Relaxed structures: C2/m Ta2Te3(20-1) on P4/mbm Nb3B2(100)

4 cells of Ta2Te3(20-1) on 7 of Nb3B2(100), with [010] along [01-1]; the film is strained by +0.1% and −1.4% in the plane and +0.6% along its normal. The learned potential PET-MAD placed the film on the substrate, for up to three pairs of terminations. DFT then relaxed up to 6 Å on each side of the interface, with the rest of the substrate held and the rest of the film rigid, and the same atoms of each slab alone.

The interface (56 B, 84 Nb, 32 Ta and 48 Te atoms), relaxed in r2SCAN+rVV10:
220
Lattice="3.289 6.195 0 -16.445 12.39 0 0 0 38.4" pbc="T T F"
Nb -8.223 7.134 6.595
Nb -4.934 7.134 6.595
Nb -1.645 7.134 6.595
Nb 1.644 7.134 6.595
Nb -14.8 13.329 6.595
Nb -11.511 13.329 6.595
Nb -8.223 13.329 6.595
B -6.579 5.634 7.087
B -3.289 5.634 7.087
B -0.001 5.634 7.087
B -13.156 11.829 7.087
B -9.868 11.829 7.087
B -6.579 11.829 7.087
B -13.156 18.024 7.087
Nb -3.288 3.101 7.408
Nb 0.001 3.101 7.408
Nb -9.866 9.296 7.408
Nb -6.577 9.296 7.408
Nb -3.288 9.296 7.408
Nb -13.155 15.491 7.408
Nb -9.866 15.491 7.408
B -0.001 0.735 8.272
B -6.579 6.93 8.272
B -3.29 6.93 8.272
B -0.001 6.93 8.272
B -13.157 13.125 8.272
B -9.868 13.125 8.272
B -6.579 13.125 8.272
Nb -4.933 5.103 8.688
Nb -1.644 5.103 8.688
Nb 1.645 5.103 8.688
Nb -14.8 11.298 8.688
Nb -11.511 11.298 8.688
Nb -8.222 11.298 8.688
Nb -4.933 11.298 8.688
Nb -1.643 2.001 9.532
Nb -8.221 8.196 9.532
Nb -4.932 8.196 9.532
Nb -1.643 8.196 9.532
Nb -14.799 14.391 9.532
Nb -11.51 14.391 9.532
Nb -8.221 14.391 9.532
B -3.289 3.747 9.976
B 0 3.747 9.976
B -13.156 9.942 9.976
B -9.867 9.942 9.976
B -6.578 9.942 9.976
B -3.289 9.942 9.976
B -13.156 16.137 9.976
Nb 0 0.007 10.646
Nb -6.578 6.202 10.646
Nb -3.289 6.202 10.646
Nb 0 6.202 10.646
Nb -13.156 12.397 10.646
Nb -9.867 12.397 10.646
Nb -6.578 12.397 10.646
B 0 2.443 11.286
B -9.867 8.638 11.286
B -6.578 8.638 11.286
B -3.289 8.638 11.286
B 0 8.638 11.286
B -13.156 14.833 11.286
B -9.867 14.833 11.286
Nb -4.934 4.204 11.737
Nb -1.645 4.204 11.737
Nb 1.645 4.204 11.737
Nb -11.511 10.399 11.737
Nb -8.223 10.399 11.737
Nb -4.934 10.399 11.737
Nb -11.511 16.594 11.737
Nb -8.223 7.302 12.621
Nb -4.934 7.302 12.621
Nb -1.645 7.302 12.621
Nb 1.645 7.302 12.621
Nb -14.801 13.497 12.621
Nb -11.512 13.497 12.621
Nb -8.223 13.497 12.621
B -3.284 5.541 13.099
B 0.003 5.536 13.091
B -6.575 5.551 13.099
B -13.156 11.739 13.089
B -9.859 11.739 13.087
B -6.568 11.746 13.1
B -13.153 17.932 13.09
Nb -3.292 3.101 13.734
Nb 0.001 3.094 13.711
Nb -9.86 9.306 13.712
Nb -6.573 9.309 13.72
Nb -3.293 9.311 13.711
Nb -13.155 15.491 13.715
Nb -9.869 15.5 13.71
B -0.003 0.636 14.402
B -3.298 6.844 14.407
B -0.008 6.824 14.406
B -6.582 6.855 14.411
B -13.159 13.031 14.402
B -9.871 13.047 14.387
B -6.577 13.053 14.412
Nb -4.94 5.134 14.848
Nb 1.64 5.111 14.844
Nb -14.81 11.32 14.843
Nb -11.516 11.328 14.826
Nb -8.212 11.335 14.845
Nb -1.646 5.115 14.853
Nb -4.936 11.344 14.858
Nb -1.639 1.938 15.666
Nb -8.205 8.186 15.704
Nb -4.928 8.189 15.692
Nb -1.661 8.168 15.672
Nb -14.795 14.336 15.677
Nb -11.524 14.364 15.684
Nb -8.214 14.381 15.677
B 0.017 3.822 16.066
B -3.307 3.872 16.145
B -13.178 10.082 16.08
B -9.846 10.061 16.068
B -6.582 10.094 16.118
B -3.301 10.092 16.081
B -13.159 16.256 16.104
Nb 0.019 6.19 16.947
Nb -9.852 12.455 16.882
Nb -3.273 6.239 16.955
Nb 3.258 6.213 16.998
Nb -6.526 6.256 17.008
Nb -13.215 12.437 17.005
Nb -6.542 12.449 17.025
B 0.024 2.485 17.21
B -0.024 8.672 17.192
B -3.273 8.764 17.212
B -9.88 14.956 17.237
B -9.849 8.757 17.257
B -6.549 8.765 17.259
B -13.162 14.933 17.257
Nb -11.505 10.305 17.697
Nb -1.582 3.965 17.775
Nb 1.619 3.992 17.802
Nb -4.991 4.087 17.813
Nb -8.233 10.239 17.832
Nb -4.902 10.238 17.83
Nb -11.534 16.404 17.83
Te -1.766 6.112 19.461
Te -3.27 2.771 19.617
Te -9.945 12.115 19.643
Te -11.608 8.942 19.983
Te -5.555 5.931 20.129
Te 2.271 5.89 20.151
Te -6.103 12.083 20.242
Te 0.626 2.835 20.345
Te -3.959 9.048 20.299
Te -13.628 12.066 20.287
Te -7.708 8.977 20.424
Te -11.94 15.171 20.436
Ta -1.655 4.046 21.462
Ta -0.032 7.004 21.499
Ta -1.587 9.843 21.718
Ta -3.21 6.707 21.766
Ta -9.943 10.222 21.752
Ta -8.344 13.175 21.754
Ta -11.373 12.835 21.978
Ta -9.761 16.005 22.082
Ta -5.813 8.018 22.199
Ta -4.178 11.169 22.159
Ta -13.991 14.231 22.225
Ta -12.376 17.357 22.201
Ta -0.594 1.421 22.443
Ta 1.073 4.59 22.469
Ta -8.871 7.596 22.522
Ta -7.189 10.739 22.532
Te -2.942 2.669 23.535
Te -1.319 5.759 23.628
Te -5.108 5.697 23.68
Te -3.462 8.823 23.698
Te -11.139 8.783 23.83
Te -13.406 11.966 23.847
Te -9.536 11.901 23.893
Te -11.753 15.026 23.864
Te 1.003 2.574 24.486
Te 2.647 5.671 24.486
Te -7.22 8.769 24.486
Te -5.575 11.866 24.486
Te -2.947 4.571 26.926
Te -1.303 7.669 26.926
Te -11.17 10.766 26.926
Te -9.525 13.864 26.926
Te -5.053 7.622 27.655
Te -3.409 10.719 27.655
Te -13.276 13.817 27.655
Te -11.631 16.914 27.655
Te -0.65 1.421 27.757
Te 0.995 4.518 27.757
Te -8.872 7.616 27.757
Te -7.228 10.713 27.757
Ta -2.96 2.595 28.879
Ta -1.316 5.693 28.879
Ta -11.183 8.79 28.879
Ta -9.538 11.888 28.879
Ta -4.39 5.293 29.195
Ta -2.745 8.39 29.195
Ta -12.612 11.488 29.195
Ta -10.968 14.585 29.195
Ta -6.973 6.644 29.569
Ta -5.329 9.742 29.569
Ta -15.195 12.839 29.569
Ta -13.551 15.937 29.569
Ta -0.172 3.148 29.907
Ta 1.473 6.245 29.907
Ta -8.394 9.342 29.907
Ta -6.75 12.44 29.907
Te -2.491 4.33 31.034
Te -0.846 7.428 31.034
Te -10.713 10.525 31.034
Te -9.069 13.623 31.034
Te -4.668 7.415 31.111
Te -3.023 10.512 31.111
Te -12.89 13.61 31.111
Te -11.246 16.707 31.111
Te -0.17 1.165 31.876
Te 1.474 4.263 31.876
Te -8.393 7.36 31.876
Te -6.748 10.457 31.876

The strained slab of C2/m Ta2Te3(20-1) alone (32 Ta and 48 Te atoms), relaxed in r2SCAN+rVV10:
80
Lattice="3.289 6.195 0 -16.445 12.39 0 0 0 25.6" pbc="T T F"
Te -3.413 2.859 6.7
Te -1.769 5.957 6.7
Te -11.636 9.054 6.7
Te -9.992 12.152 6.7
Te 0.537 2.81 7.444
Te -5.5 5.907 7.442
Te 2.182 5.907 7.444
Te -7.685 9.005 7.445
Te -3.855 9.004 7.442
Te -13.723 12.102 7.442
Te -6.041 12.102 7.445
Te -12.078 15.199 7.442
Ta -1.816 3.998 8.699
Ta -0.171 7.096 8.699
Ta -10.038 10.193 8.699
Ta -8.394 13.291 8.698
Ta -3.174 6.675 8.986
Ta -1.529 9.773 8.986
Ta -11.396 12.87 8.986
Ta -9.752 15.968 8.986
Ta -5.838 8.051 9.322
Ta -4.194 11.148 9.322
Ta -14.061 14.246 9.322
Ta -12.417 17.343 9.322
Ta -0.621 1.439 9.574
Ta 1.024 4.536 9.573
Ta -8.844 7.634 9.574
Ta -7.199 10.731 9.574
Te -2.948 2.614 10.824
Te -1.304 5.711 10.824
Te -11.171 8.809 10.824
Te -9.527 11.906 10.823
Te -5.162 5.724 10.862
Te -3.517 8.821 10.862
Te -13.384 11.919 10.862
Te -11.74 15.016 10.862
Te 0.962 2.586 11.575
Te 2.607 5.683 11.575
Te -7.26 8.781 11.575
Te -5.616 11.878 11.575
Te -2.988 4.583 14.015
Te -1.344 7.681 14.015
Te -11.21 10.778 14.015
Te -9.566 13.876 14.015
Te -5.094 7.634 14.744
Te -3.45 10.731 14.744
Te -13.317 13.829 14.744
Te -11.672 16.926 14.744
Te -0.69 1.433 14.846
Te 0.954 4.531 14.846
Te -8.913 7.628 14.846
Te -7.268 10.726 14.846
Ta -3.001 2.608 15.968
Ta -1.356 5.705 15.968
Ta -11.223 8.803 15.968
Ta -9.579 11.9 15.968
Ta -4.43 5.305 16.284
Ta -2.786 8.402 16.284
Ta -12.653 11.5 16.284
Ta -11.008 14.597 16.284
Ta -7.014 6.656 16.658
Ta -5.369 9.754 16.658
Ta -15.236 12.851 16.658
Ta -13.592 15.949 16.658
Ta -0.212 3.16 16.997
Ta 1.432 6.257 16.997
Ta -8.435 9.355 16.997
Ta -6.79 12.452 16.997
Te -2.531 4.343 18.123
Te -0.887 7.44 18.123
Te -10.754 10.538 18.123
Te -9.11 13.635 18.123
Te -4.708 7.427 18.2
Te -3.064 10.524 18.2
Te -12.931 13.622 18.2
Te -11.287 16.719 18.2
Te -0.211 1.177 18.965
Te 1.434 4.275 18.965
Te -8.433 7.372 18.965
Te -6.789 10.47 18.965

The interface (56 B, 84 Nb, 32 Ta and 48 Te atoms), relaxed in r2SCAN+rVV10:
220
Lattice="3.289 6.195 0 -16.445 12.39 0 0 0 38.4" pbc="T T F"
B -3.294 2.503 6.56
B -0.005 2.503 6.56
B -9.872 8.698 6.56
B -6.583 8.698 6.56
B -3.294 8.698 6.56
B -13.161 14.893 6.56
B -9.872 14.893 6.56
Nb -4.936 4.107 6.797
Nb -1.647 4.107 6.797
Nb 1.642 4.107 6.797
Nb -11.514 10.302 6.797
Nb -8.225 10.302 6.797
Nb -4.936 10.302 6.797
Nb -11.514 16.497 6.797
Nb -8.225 7.259 7.559
Nb -4.936 7.259 7.559
Nb -1.647 7.259 7.559
Nb 1.642 7.259 7.559
Nb -14.803 13.454 7.559
Nb -11.514 13.454 7.559
Nb -8.225 13.454 7.559
B -6.579 5.501 8.09
B -3.29 5.501 8.09
B -0.001 5.501 8.09
B -13.157 11.696 8.09
B -9.868 11.696 8.09
B -6.579 11.696 8.09
B -13.157 17.891 8.09
Nb -3.289 3.086 8.761
Nb 0 3.086 8.761
Nb -9.867 9.281 8.761
Nb -6.578 9.281 8.761
Nb -3.289 9.281 8.761
Nb -13.156 15.476 8.761
Nb -9.867 15.476 8.761
B -0.001 0.643 9.337
B -6.579 6.838 9.337
B -3.29 6.838 9.337
B -0.001 6.838 9.337
B -13.157 13.033 9.337
B -9.868 13.033 9.337
B -6.579 13.033 9.337
Nb -4.933 5.101 9.838
Nb -1.644 5.101 9.838
Nb 1.645 5.101 9.838
Nb -14.8 11.296 9.838
Nb -11.511 11.296 9.838
Nb -8.222 11.296 9.838
Nb -4.933 11.296 9.838
Nb -1.644 1.97 10.693
Nb -8.222 8.165 10.693
Nb -4.933 8.165 10.693
Nb -1.644 8.165 10.693
Nb -14.8 14.36 10.693
Nb -11.511 14.36 10.693
Nb -8.222 14.36 10.693
B -3.288 3.756 11.181
B 0.001 3.756 11.181
B -13.155 9.951 11.181
B -9.866 9.951 11.181
B -6.577 9.951 11.181
B -3.288 9.951 11.181
B -13.155 16.146 11.181
Nb 0 0 11.801
Nb -6.578 6.195 11.801
Nb -3.289 6.195 11.801
Nb 0 6.195 11.801
Nb -13.156 12.39 11.801
Nb -9.867 12.39 11.801
Nb -6.578 12.39 11.801
B 0 2.443 12.455
B -9.867 8.639 12.455
B -6.578 8.639 12.455
B -3.289 8.639 12.455
B 0 8.639 12.455
B -13.156 14.833 12.455
B -9.867 14.833 12.455
Nb -4.925 4.209 12.93
Nb -1.639 4.203 12.925
Nb 1.649 4.196 12.92
Nb -11.514 10.393 12.9
Nb -8.218 10.394 12.892
Nb -4.924 10.403 12.917
Nb -11.511 16.589 12.916
Nb -8.21 7.298 13.783
Nb -4.929 7.3 13.795
Nb -1.638 7.308 13.803
Nb 1.65 7.292 13.814
Nb -14.798 13.479 13.811
Nb -11.515 13.478 13.796
Nb -8.217 13.486 13.771
B -9.873 11.723 14.206
B -6.56 11.74 14.221
B -6.573 5.548 14.273
B -3.302 5.545 14.277
B -0.001 5.534 14.261
B -13.157 11.72 14.252
B -13.155 17.915 14.262
Nb -9.86 9.242 14.839
Nb 0 3.036 14.929
Nb -3.27 3.075 14.938
Nb -6.565 9.255 14.894
Nb -3.3 9.274 14.903
Nb -13.148 15.42 14.918
Nb -9.872 15.427 14.907
B -6.592 6.89 15.618
B -3.298 6.889 15.622
B 0.024 6.864 15.65
B -9.856 13.034 15.601
B -6.581 13.069 15.589
B 0.014 0.648 15.664
B -13.144 13.049 15.66
Nb -8.204 11.295 15.881
Nb 1.655 5.1 15.996
Nb -1.65 5.156 15.97
Nb -14.794 11.296 15.998
Nb -11.502 11.3 15.95
Nb -4.94 11.341 16.011
Nb -4.95 5.163 16.052
Nb -8.204 14.354 16.84
Nb -1.61 1.949 16.937
Nb -8.266 8.221 16.871
Nb -4.964 8.207 16.884
Nb -1.646 8.191 16.852
Nb -14.763 14.345 16.936
Nb -11.484 14.334 16.908
B -9.898 9.975 17.025
B -0.03 3.824 17.107
B -13.111 10.053 17.108
B -6.598 10.093 17.089
B -3.299 10.088 17.13
B -13.143 16.197 17.114
B -3.32 3.874 17.188
Nb -9.63 12.075 17.942
Nb -6.734 6.278 18.126
Nb -13.175 12.172 18.118
Nb -6.702 12.236 18.081
Nb -13.165 18.258 18.147
Nb -0.024 5.818 18.152
Nb -3.377 6.352 18.171
Te -2.308 4.184 19.301
Te -1.221 7.946 19.571
Te -9.525 14.217 19.595
Te -11.15 10.897 19.778
Te -5.013 7.755 20.146
Te -8.734 7.736 20.189
Te -3.271 10.754 20.317
Te -0.462 1.524 20.424
Te 1.242 4.665 20.39
Te -7.094 10.789 20.419
Te -13.139 14.008 20.391
Te -11.486 17.153 20.389
Ta -1.19 5.838 21.435
Ta -9.371 12.091 21.549
Ta -2.805 2.711 21.607
Ta -11.033 8.893 21.61
Ta -4.174 5.421 21.678
Ta -2.657 8.457 21.843
Ta -10.841 14.781 21.946
Ta -12.494 11.743 21.991
Ta -6.902 6.713 22.132
Ta -5.198 9.882 22.223
Ta -15.043 13.038 22.316
Ta -13.412 16.092 22.281
Ta -0.064 3.307 22.538
Ta 1.527 6.423 22.549
Ta -8.309 9.439 22.477
Ta -6.604 12.614 22.513
Te -2.388 4.508 23.64
Te -4.599 7.491 23.68
Te -0.781 7.542 23.677
Te -2.874 10.63 23.722
Te -10.558 10.688 23.69
Te -8.95 13.769 23.741
Te -12.764 13.819 23.894
Te -11.128 16.9 23.87
Te -0.086 1.335 24.494
Te 1.559 4.433 24.494
Te -8.308 7.53 24.494
Te -6.664 10.628 24.494
Te -4.036 3.333 26.934
Te -2.391 6.43 26.934
Te -12.258 9.528 26.934
Te -10.614 12.625 26.934
Te -6.142 6.383 27.663
Te -4.497 9.48 27.663
Te -14.364 12.578 27.663
Te -12.72 15.675 27.663
Te -0.094 3.28 27.765
Te 1.551 6.377 27.765
Te -8.316 9.475 27.765
Te -6.672 12.572 27.765
Ta -2.404 4.454 28.887
Ta -0.76 7.552 28.887
Ta -10.627 10.649 28.887
Ta -8.982 13.747 28.887
Ta -3.834 7.151 29.203
Ta -2.189 10.249 29.203
Ta -12.056 13.346 29.203
Ta -10.412 16.444 29.203
Ta -6.417 8.503 29.577
Ta -4.772 11.601 29.577
Ta -14.639 14.698 29.577
Ta -12.995 17.796 29.577
Ta -1.26 1.909 29.915
Ta 0.384 5.006 29.915
Ta -9.483 8.104 29.915
Ta -7.838 11.201 29.915
Te -3.579 3.092 31.042
Te -1.935 6.189 31.042
Te -11.802 9.287 31.042
Te -10.157 12.384 31.042
Te -5.756 6.176 31.119
Te -4.112 9.274 31.119
Te -13.979 12.371 31.119
Te -12.334 15.469 31.119
Te 0.386 3.024 31.884
Te 2.031 6.121 31.884
Te -7.837 9.219 31.884
Te -6.192 12.316 31.884

The interface (56 B, 84 Nb, 32 Ta and 48 Te atoms), relaxed in r2SCAN+rVV10:
220
Lattice="3.289 6.195 0 -16.445 12.39 0 0 0 38.4" pbc="T T F"
Nb -0.001 0.138 6.532
Nb -6.579 6.333 6.532
Nb -3.29 6.333 6.532
Nb -0.001 6.333 6.532
Nb -13.157 12.528 6.532
Nb -9.868 12.528 6.532
Nb -6.579 12.528 6.532
B 0 2.314 7.35
B -9.867 8.509 7.35
B -6.578 8.509 7.35
B -3.289 8.509 7.35
B 0 8.509 7.35
B -13.156 14.704 7.35
B -9.867 14.704 7.35
Nb -4.932 4.157 7.608
Nb -1.643 4.157 7.608
Nb 1.646 4.157 7.608
Nb -11.51 10.352 7.608
Nb -8.221 10.352 7.608
Nb -4.932 10.352 7.608
Nb -11.51 16.547 7.608
Nb -8.222 7.239 8.492
Nb -4.933 7.239 8.492
Nb -1.644 7.239 8.492
Nb 1.645 7.239 8.492
Nb -14.8 13.434 8.492
Nb -11.511 13.434 8.492
Nb -8.222 13.434 8.492
B -6.579 5.496 8.872
B -3.29 5.496 8.872
B -0.001 5.496 8.872
B -13.157 11.691 8.872
B -9.868 11.691 8.872
B -6.579 11.691 8.872
B -13.157 17.886 8.872
Nb -3.289 3.108 9.561
Nb 0 3.108 9.561
Nb -9.867 9.303 9.561
Nb -6.578 9.303 9.561
Nb -3.289 9.303 9.561
Nb -13.156 15.498 9.561
Nb -9.867 15.498 9.561
B 0 0.637 10.25
B -6.578 6.832 10.25
B -3.289 6.832 10.25
B 0 6.832 10.25
B -13.156 13.027 10.25
B -9.867 13.027 10.25
B -6.578 13.027 10.25
Nb -4.933 5.087 10.672
Nb -1.644 5.087 10.672
Nb 1.645 5.087 10.672
Nb -14.8 11.282 10.672
Nb -11.511 11.282 10.672
Nb -8.222 11.282 10.672
Nb -4.933 11.282 10.672
Nb -1.644 1.992 11.572
Nb -8.222 8.187 11.572
Nb -4.933 8.187 11.572
Nb -1.644 8.187 11.572
Nb -14.8 14.382 11.572
Nb -11.511 14.382 11.572
Nb -8.222 14.382 11.572
B -3.289 3.752 12.005
B 0 3.752 12.005
B -13.156 9.947 12.005
B -9.867 9.946 12.005
B -6.578 9.947 12.005
B -3.289 9.947 12.005
B -13.156 16.142 12.005
Nb 0 0 12.659
Nb -6.578 6.195 12.659
Nb -3.289 6.195 12.659
Nb 0 6.195 12.659
Nb -13.156 12.39 12.659
Nb -9.867 12.39 12.659
Nb -6.578 12.39 12.659
B -0.003 2.441 13.281
B -9.87 8.646 13.337
B -6.581 8.65 13.31
B -3.289 8.646 13.292
B -0.004 8.644 13.289
B -13.154 14.83 13.305
B -9.864 14.837 13.337
Nb -4.927 4.233 13.759
Nb -1.648 4.225 13.752
Nb 1.641 4.219 13.758
Nb -11.513 10.416 13.813
Nb -8.227 10.423 13.805
Nb -4.932 10.431 13.778
Nb -11.508 16.603 13.791
Nb -4.916 7.293 14.63
Nb -1.634 7.289 14.63
Nb 1.626 7.274 14.626
Nb -14.812 13.464 14.633
Nb -8.216 7.297 14.674
Nb -11.511 13.471 14.684
Nb -8.22 13.488 14.699
B -0.012 5.544 15.129
B -3.271 5.551 15.136
B -13.181 17.918 15.15
B -6.553 5.556 15.157
B -13.159 11.718 15.207
B -9.868 11.735 15.236
B -6.571 11.75 15.206
Nb -0.038 3.087 15.649
Nb -3.292 3.096 15.673
Nb -6.562 9.289 15.738
Nb -3.264 9.299 15.673
Nb -13.187 15.462 15.71
Nb -9.864 9.3 15.812
Nb -9.887 15.478 15.814
B -0.076 0.702 16.354
B -6.524 6.932 16.396
B -3.238 6.921 16.372
B -0.018 6.919 16.393
B -13.195 13.099 16.408
B -9.886 13.122 16.464
B -6.561 13.134 16.452
Nb -1.642 5.13 16.883
Nb 1.556 5.133 16.859
Nb -4.859 5.158 16.887
Nb -14.869 11.381 16.936
Nb -4.848 11.373 16.92
Nb -11.54 11.384 17.034
Nb -8.222 11.389 16.999
Nb -14.965 14.384 17.646
Nb -4.801 8.2 17.654
Nb -1.669 2.087 17.753
B -0.062 3.725 17.824
Nb -8.138 8.189 17.808
Nb -1.597 8.305 17.766
B -3.219 9.927 17.846
B -6.546 9.979 17.847
Nb -11.607 14.389 17.793
Nb -8.209 14.388 17.799
B -13.186 16.12 17.813
B -3.273 3.725 17.856
B -9.867 9.948 18.011
B -9.904 16.125 18.009
Te -15.589 12.372 19.627
Te -7.589 6.015 19.66
Te -13.933 15.612 19.846
Te -6.029 9.312 19.869
Te -11.866 12.427 20.212
Te -3.851 6.257 20.274
Te 0.118 6.296 20.334
Te -9.76 9.286 20.298
Te -8.088 12.399 20.272
Te -10.219 15.572 20.294
Te -2.068 9.28 20.441
Te -1.573 3.138 20.465
Ta 0.77 1.975 21.642
Ta -7.611 8.049 21.646
Ta 2.435 5.209 21.654
Ta -5.881 11.3 21.724
Ta -6.083 5.417 21.918
Ta -14.149 11.723 21.887
Ta -12.492 14.676 21.913
Ta -4.376 8.501 21.97
Ta -11.566 10.309 22.175
Ta -9.955 13.35 22.173
Ta -3.408 4.129 22.277
Ta -1.816 7.13 22.261
Ta -0.331 4.52 22.52
Ta -8.628 10.69 22.544
Ta 1.287 7.588 22.583
Ta -6.978 13.779 22.578
Te -6.332 9.439 23.733
Te -14.397 15.739 23.706
Te -7.924 6.358 23.837
Te -4.125 6.4 23.835
Te -2.434 9.486 23.849
Te -16.024 12.645 23.78
Te -12.208 12.594 23.797
Te -10.581 15.716 23.753
Te -1.987 3.37 24.538
Te -0.343 6.468 24.538
Te -10.21 9.565 24.538
Te -8.565 12.663 24.538
Te -6.26 7.568 26.977
Te -4.615 10.665 26.977
Te -14.482 13.763 26.977
Te -12.838 16.86 26.977
Te -4.154 4.517 27.706
Te -2.509 7.615 27.706
Te -12.376 10.712 27.706
Te -10.732 13.81 27.706
Te -0.335 4.523 27.808
Te 1.31 7.621 27.808
Te -8.557 10.718 27.808
Te -6.913 13.816 27.808
Ta -7.891 6.446 28.931
Ta -6.247 9.543 28.931
Ta -16.114 12.641 28.931
Ta -14.469 15.738 28.931
Ta -4.817 6.846 29.247
Ta -3.173 9.944 29.247
Ta -13.04 13.041 29.247
Ta -11.395 16.139 29.247
Ta -2.234 5.495 29.621
Ta -0.59 8.592 29.621
Ta -10.457 11.69 29.621
Ta -8.812 14.787 29.621
Ta -0.813 2.796 29.959
Ta 0.832 5.894 29.959
Ta -9.035 8.991 29.959
Ta -7.391 12.089 29.959
Te -6.716 7.808 31.086
Te -5.072 10.906 31.086
Te -14.939 14.003 31.086
Te -13.294 17.101 31.086
Te -4.539 4.724 31.163
Te -2.895 7.822 31.163
Te -12.762 10.919 31.163
Te -11.117 14.017 31.163
Te -0.814 4.779 31.928
Te 0.83 7.876 31.928
Te -9.037 10.974 31.928
Te -7.392 14.071 31.928
